Relaxed structures from a DFT study of Ge on Si's site in SiC (P63mc)

They can include metastable forms and reference structures, such as a clean host or a free molecule. Learned potentials proposed many of the starting structures, and made any amorphous part.

A periodic cell (C80GeSi79), relaxed in HSE06:
160
Lattice="-6.1455 10.6444 0 7.6819 -2.6611 -10.0561 -12.2911 -5.3222 0" pbc="T T T"
Si -4.616 2.657 -10.042
Si -1.53 2.658 -10.041
Si -3.073 5.329 -10.041
C -6.147 -5.322 -8.171
C -3.073 -5.322 -8.171
C -7.683 -2.661 -8.171
C -4.61 -2.66 -8.171
C -1.537 -2.66 -8.171
C 1.536 -2.661 -8.17
C 4.608 -2.662 -8.172
C -9.219 0 -8.171
C -6.148 0.001 -8.173
C -3.073 0.002 -8.173
C -0.001 0.001 -8.17
C 3.07 0.001 -8.172
C -10.756 2.661 -8.171
C -7.683 2.66 -8.173
C -4.614 2.659 -8.161
C -1.532 2.66 -8.16
C 1.536 2.661 -8.17
C -6.144 5.323 -8.173
C -3.073 5.327 -8.16
C -0.001 5.323 -8.17
Si -4.61 -6.209 -7.542
Si -6.147 -3.547 -7.542
Si -3.074 -3.548 -7.543
Si -0.001 -3.548 -7.542
Si -7.683 -0.887 -7.542
Si -4.61 -0.883 -7.546
Si -1.538 -0.886 -7.542
Si 1.534 -0.887 -7.542
Si 4.605 -0.888 -7.546
Si -9.22 1.774 -7.542
Si -6.149 1.773 -7.538
Si -3.073 1.775 -7.538
Si 0.002 1.773 -7.536
Si 3.072 1.774 -7.541
Si -7.68 4.434 -7.546
Si -4.61 4.436 -7.539
Si -1.536 4.436 -7.537
Si 1.535 4.435 -7.541
Si -3.075 7.099 -7.537
Si -0.002 7.097 -7.541
C -7.691 -6.212 -5.659
C -9.22 -3.548 -5.65
C -6.147 -3.548 -5.65
C -3.075 -3.548 -5.651
C -7.683 -0.887 -5.65
C -4.61 -0.878 -5.659
C -1.539 -0.886 -5.651
C 1.532 -0.887 -5.651
C -9.22 1.775 -5.65
C -10.756 4.436 -5.65
C -7.677 4.432 -5.659
C -6.148 7.096 -5.651
C -10.756 -0.886 -5.65
C -12.293 1.775 -5.65
C -6.148 1.774 -5.649
C -3.073 1.777 -5.649
C 0 1.774 -5.646
C -4.609 4.435 -5.649
C -1.536 4.437 -5.648
C -3.076 7.097 -5.648
Si -6.156 -5.327 -5.04
Si -7.683 -2.661 -5.028
Si -1.538 -2.661 -5.029
Si -4.61 -2.649 -5.04
Si -12.291 0.001 -5.027
Si -9.219 0.001 -5.028
Si -6.147 0.002 -5.029
Si -3.073 0.004 -5.029
Si -0.002 0 -5.027
Si 3.068 -0.001 -5.03
Si -10.756 2.662 -5.028
Si -7.682 2.66 -5.029
Si -4.61 2.662 -5.028
Si -1.536 2.663 -5.027
Si 1.536 2.662 -5.027
Si -9.21 5.317 -5.04
Si -6.144 5.322 -5.03
Si -3.073 5.322 -5.027
Si -4.612 7.984 -5.028
Si -1.54 7.982 -5.029
C -4.609 -2.599 -3.166
C -12.348 5.289 -3.166
C -9.164 5.291 -3.166
C -9.231 -5.325 -3.144
C -10.755 -2.661 -3.142
C -7.682 -2.663 -3.142
C -12.29 0.001 -3.142
C -9.219 0 -3.142
C -6.149 0.007 -3.144
C -3.07 0.01 -3.143
C -0.004 -0.001 -3.142
C -13.835 2.652 -3.143
C -10.755 2.662 -3.142
C -7.677 2.655 -3.144
C -4.608 2.661 -3.143
C -1.534 2.664 -3.142
C -6.135 5.32 -3.144
C -3.072 5.319 -3.142
C -7.684 7.982 -3.142
C -4.612 7.982 -3.142
Si -10.76 -4.436 -2.514
Si -7.698 -4.44 -2.515
Si -12.29 -1.773 -2.513
Si -9.218 -1.775 -2.513
Si -6.149 -1.761 -2.515
Si -3.068 -1.76 -2.515
Si -13.829 0.882 -2.513
Si -10.754 0.887 -2.513
Si -7.681 0.887 -2.514
Si -4.609 0.889 -2.514
Si -1.535 0.891 -2.513
Si -15.368 3.546 -2.514
Si -12.302 3.536 -2.515
Si -9.208 3.538 -2.515
Si -6.143 3.547 -2.514
Si -3.072 3.547 -2.513
Ge -10.755 6.208 -2.512
Si -7.667 6.205 -2.515
Si -4.604 6.207 -2.513
Si -6.147 8.869 -2.513
C -10.755 -4.436 -0.622
C -12.29 -1.774 -0.622
C -9.218 -1.774 -0.622
C -6.144 -1.775 -0.623
C -13.827 0.886 -0.622
C -10.754 0.887 -0.622
C -7.681 0.887 -0.622
C -4.609 0.887 -0.623
C -1.536 0.887 -0.622
C -15.365 3.547 -0.624
C -12.292 3.548 -0.623
C -9.217 3.549 -0.623
C -6.145 3.548 -0.623
C -3.072 3.548 -0.622
C -13.827 6.208 -0.623
C -10.755 6.209 -0.554
C -7.682 6.208 -0.622
C -4.608 6.209 -0.622
C -9.219 8.87 -0.623
C -6.146 8.87 -0.622
Si -10.755 -2.661 -0.001
Si -7.681 -2.662 -0.002
Si -12.291 0 -0.001
Si -9.218 0 -0.001
Si -6.146 0 0
Si -3.073 0 -0.001
Si -0.001 0 0
Si -13.829 2.661 -0.002
Si -10.754 2.662 -0.002
Si -7.682 2.661 0
Si -4.61 2.661 -0.001
Si -1.536 2.661 0
Si -15.365 5.321 -0.002
Si -6.145 5.321 0
Si -3.073 5.321 0
Si -7.683 7.983 0
Si -4.61 7.983 0

A periodic cell (C80GeSi79), relaxed in DD-r2SCAN (15.1% exact exchange):
160
Lattice="-6.1389 10.6328 0 7.6736 -2.6582 -10.0475 -12.2777 -5.3164 0" pbc="T T T"
Si -4.611 2.654 -10.034
Si -1.529 2.655 -10.033
Si -3.07 5.323 -10.033
C -6.14 -5.316 -8.164
C -3.069 -5.316 -8.165
C -7.674 -2.658 -8.164
C -4.605 -2.657 -8.164
C -1.535 -2.658 -8.164
C 1.534 -2.658 -8.164
C 4.603 -2.659 -8.165
C -9.209 0 -8.164
C -6.141 0.001 -8.166
C -3.069 0.002 -8.166
C -0.001 0.001 -8.164
C 3.067 0.001 -8.166
C -10.744 2.659 -8.164
C -7.675 2.657 -8.166
C -4.609 2.656 -8.155
C -1.531 2.657 -8.154
C 1.534 2.658 -8.163
C -6.138 5.317 -8.166
C -3.07 5.321 -8.154
C -0.001 5.317 -8.164
Si -4.605 -6.202 -7.536
Si -6.14 -3.544 -7.536
Si -3.07 -3.544 -7.536
Si -0.001 -3.544 -7.536
Si -7.675 -0.886 -7.535
Si -4.605 -0.882 -7.539
Si -1.536 -0.885 -7.535
Si 1.532 -0.886 -7.535
Si 4.6 -0.887 -7.539
Si -9.21 1.772 -7.535
Si -6.143 1.771 -7.532
Si -3.07 1.773 -7.532
Si 0.001 1.771 -7.53
Si 3.069 1.772 -7.535
Si -7.672 4.429 -7.539
Si -4.605 4.431 -7.532
Si -1.535 4.431 -7.531
Si 1.534 4.431 -7.535
Si -3.071 7.091 -7.531
Si -0.002 7.089 -7.535
C -7.682 -6.206 -5.653
C -4.605 -0.878 -5.654
C -7.669 4.427 -5.654
C -9.21 -3.544 -5.645
C -6.14 -3.544 -5.646
C -3.071 -3.544 -5.646
C -10.744 -0.886 -5.645
C -7.675 -0.886 -5.646
C -1.537 -0.885 -5.646
C 1.531 -0.886 -5.646
C -12.28 1.773 -5.645
C -9.21 1.773 -5.646
C -6.141 1.772 -5.645
C -3.07 1.775 -5.644
C 0 1.772 -5.642
C -10.745 4.431 -5.646
C -4.604 4.431 -5.644
C -1.535 4.432 -5.643
C -6.141 7.088 -5.646
C -3.073 7.089 -5.643
Si -6.149 -5.321 -5.035
Si -7.674 -2.658 -5.024
Si -1.536 -2.658 -5.024
Si -4.605 -2.647 -5.036
Si -9.209 0.001 -5.024
Si -6.14 0.002 -5.025
Si -3.07 0.003 -5.025
Si -0.002 0 -5.023
Si 3.065 -0.001 -5.026
Si -10.744 2.659 -5.024
Si -7.673 2.658 -5.025
Si -4.605 2.659 -5.024
Si -1.534 2.66 -5.023
Si 1.535 2.659 -5.023
Si -9.2 5.312 -5.036
Si -6.137 5.316 -5.025
Si -3.07 5.317 -5.023
Si 0 5.318 -5.023
Si -4.607 7.975 -5.023
Si -1.538 7.974 -5.025
C -4.604 -2.597 -3.163
C -12.333 5.284 -3.163
C -9.155 5.286 -3.163
C -9.22 -5.319 -3.142
C -10.743 -2.659 -3.139
C -7.674 -2.659 -3.139
C -12.277 0 -3.139
C -9.209 0 -3.14
C -6.142 0.006 -3.141
C -3.066 0.009 -3.141
C -0.004 -0.001 -3.139
C -13.82 2.649 -3.141
C -10.744 2.659 -3.139
C -7.669 2.652 -3.141
C -4.603 2.658 -3.14
C -1.533 2.661 -3.139
C -6.129 5.315 -3.141
C -3.068 5.313 -3.14
C -7.675 7.974 -3.14
C -4.607 7.973 -3.14
Si -10.749 -4.432 -2.511
Si -7.689 -4.435 -2.513
Si -12.276 -1.771 -2.511
Si -9.208 -1.773 -2.511
Si -6.143 -1.76 -2.513
Si -3.065 -1.759 -2.513
Si -13.814 0.881 -2.511
Si -10.742 0.886 -2.511
Si -7.673 0.886 -2.512
Si -4.604 0.888 -2.512
Si -1.534 0.89 -2.511
Si -15.351 3.542 -2.512
Si -12.288 3.532 -2.513
Si -9.198 3.534 -2.513
Si -6.136 3.543 -2.512
Si -3.069 3.543 -2.511
Ge -10.743 6.202 -2.511
Si -7.659 6.199 -2.513
Si -4.6 6.201 -2.511
Si -6.14 8.86 -2.511
C -10.744 -4.431 -0.622
C -12.277 -1.772 -0.621
C -9.208 -1.772 -0.622
C -6.137 -1.773 -0.622
C -13.812 0.885 -0.622
C -10.742 0.886 -0.622
C -7.673 0.886 -0.622
C -4.604 0.886 -0.622
C -1.535 0.886 -0.621
C -15.348 3.543 -0.623
C -12.278 3.544 -0.622
C -9.207 3.545 -0.623
C -6.139 3.544 -0.622
C -3.069 3.544 -0.622
C -13.813 6.201 -0.622
C -10.743 6.202 -0.555
C -7.673 6.202 -0.622
C -4.603 6.202 -0.621
C -9.209 8.86 -0.622
C -6.139 8.86 -0.621
Si -10.743 -2.659 -0.001
Si -7.673 -2.659 -0.002
Si -12.278 0 0
Si -9.208 0 0
Si -6.139 0 0
Si -3.07 0 -0.001
Si -0.001 0 0
Si -13.814 2.658 -0.001
Si -10.743 2.659 -0.002
Si -7.673 2.658 0
Si -4.605 2.658 -0.001
Si -1.535 2.658 0
Si -15.349 5.315 -0.001
Si -6.139 5.316 0
Si -3.07 5.316 0
Si -7.674 7.974 0
Si -4.605 7.974 0

A periodic cell (C80GeSi79), relaxed in r2SCAN:
160
Lattice="-6.1557 10.662 0 7.6947 -2.6655 -10.0772 -12.3115 -5.331 0" pbc="T T T"
Si -4.623 2.662 -10.063
Si -1.533 2.662 -10.062
Si -3.078 5.338 -10.062
C -6.157 -5.331 -8.188
C -3.078 -5.331 -8.189
C -7.695 -2.665 -8.188
C -4.617 -2.664 -8.189
C -1.54 -2.665 -8.189
C 1.538 -2.665 -8.188
C 4.615 -2.666 -8.189
C -9.235 0 -8.188
C -6.158 0.001 -8.19
C -3.078 0.002 -8.19
C -0.001 0.001 -8.188
C 3.075 0.001 -8.19
C -10.774 2.666 -8.188
C -7.696 2.664 -8.19
C -4.622 2.663 -8.179
C -1.535 2.664 -8.178
C 1.539 2.666 -8.187
C -6.155 5.332 -8.19
C -3.078 5.336 -8.178
C -0.001 5.331 -8.188
Si -4.618 -6.219 -7.558
Si -6.157 -3.553 -7.558
Si -3.079 -3.553 -7.559
Si -0.001 -3.554 -7.558
Si -7.696 -0.889 -7.558
Si -4.618 -0.885 -7.562
Si -1.54 -0.888 -7.558
Si 1.537 -0.888 -7.558
Si 4.613 -0.889 -7.561
Si -9.235 1.777 -7.558
Si -6.159 1.776 -7.554
Si -3.078 1.777 -7.554
Si 0.002 1.776 -7.552
Si 3.077 1.777 -7.557
Si -7.693 4.441 -7.562
Si -4.618 4.443 -7.554
Si -1.539 4.444 -7.553
Si 1.538 4.443 -7.557
Si -3.08 7.111 -7.553
Si -0.002 7.109 -7.557
C -7.703 -6.223 -5.67
C -9.235 -3.554 -5.662
C -6.157 -3.553 -5.663
C -3.08 -3.554 -5.663
C -10.774 -0.888 -5.662
C -7.696 -0.888 -5.662
C -4.618 -0.88 -5.671
C -1.541 -0.888 -5.663
C 1.535 -0.889 -5.663
C -12.314 1.778 -5.662
C -9.235 1.778 -5.662
C -6.158 1.777 -5.661
C -3.078 1.779 -5.661
C 0 1.777 -5.659
C -10.774 4.444 -5.663
C -7.69 4.439 -5.671
C -4.617 4.443 -5.661
C -1.539 4.444 -5.66
C -6.158 7.108 -5.663
C -3.081 7.109 -5.66
Si -6.166 -5.336 -5.05
Si -4.617 -2.654 -5.05
Si -9.225 5.326 -5.05
Si -7.695 -2.665 -5.038
Si -1.54 -2.665 -5.039
Si -12.311 0.001 -5.037
Si -9.234 0.001 -5.038
Si -6.157 0.002 -5.04
Si -3.078 0.003 -5.04
Si -0.002 0 -5.037
Si 3.073 -0.001 -5.04
Si -10.774 2.667 -5.038
Si -7.694 2.665 -5.04
Si -4.617 2.666 -5.038
Si -1.538 2.667 -5.037
Si 1.539 2.666 -5.037
Si -6.154 5.331 -5.04
Si -3.078 5.331 -5.037
Si -4.619 7.997 -5.038
Si -1.542 7.995 -5.039
C -9.246 -5.333 -3.151
C -4.617 -2.602 -3.173
C -6.159 0.006 -3.151
C -3.075 0.01 -3.15
C -13.858 2.656 -3.15
C -7.69 2.659 -3.15
C -12.369 5.298 -3.173
C -9.178 5.299 -3.174
C -6.146 5.329 -3.151
C -10.773 -2.666 -3.149
C -7.695 -2.667 -3.149
C -12.31 0 -3.149
C -9.234 0 -3.149
C -0.004 -0.001 -3.149
C -10.773 2.667 -3.149
C -4.616 2.665 -3.15
C -1.537 2.668 -3.149
C -3.077 5.328 -3.149
C -7.697 7.996 -3.149
C -4.62 7.995 -3.149
Si -10.778 -4.444 -2.519
Si -7.711 -4.447 -2.521
Si -12.31 -1.776 -2.518
Si -9.233 -1.778 -2.518
Si -6.16 -1.764 -2.521
Si -3.073 -1.763 -2.52
Si -13.852 0.884 -2.519
Si -10.772 0.888 -2.518
Si -7.694 0.888 -2.519
Si -4.617 0.89 -2.519
Si -1.538 0.893 -2.518
Si -12.322 3.542 -2.52
Si -9.224 3.544 -2.52
Si -15.393 3.551 -2.52
Si -6.153 3.552 -2.519
Si -3.077 3.553 -2.518
Ge -10.773 6.219 -2.518
Si -7.68 6.216 -2.52
Si -4.612 6.218 -2.519
Si -6.157 8.884 -2.518
C -10.773 -4.443 -0.624
C -12.311 -1.777 -0.623
C -9.233 -1.777 -0.624
C -6.154 -1.777 -0.624
C -13.85 0.888 -0.624
C -10.772 0.889 -0.624
C -7.694 0.888 -0.624
C -4.617 0.888 -0.624
C -1.539 0.889 -0.623
C -15.39 3.553 -0.625
C -12.312 3.554 -0.624
C -9.233 3.555 -0.624
C -6.155 3.554 -0.624
C -3.078 3.554 -0.623
C -13.85 6.218 -0.625
C -10.772 6.219 -0.555
C -7.694 6.219 -0.624
C -4.616 6.219 -0.623
C -9.234 8.885 -0.624
C -6.156 8.885 -0.623
Si -10.773 -2.666 0
Si -7.694 -2.666 -0.002
Si -12.311 0 0
Si -9.234 0 0
Si -6.156 0 0
Si -3.078 0 -0.001
Si -0.001 0 0
Si -13.852 2.665 -0.001
Si -10.772 2.667 -0.002
Si -7.694 2.665 0
Si -4.618 2.666 -0.001
Si -1.539 2.666 0
Si -15.391 5.33 -0.001
Si -6.155 5.33 0.001
Si -3.078 5.33 0
Si -7.696 7.996 0
Si -4.618 7.996 0
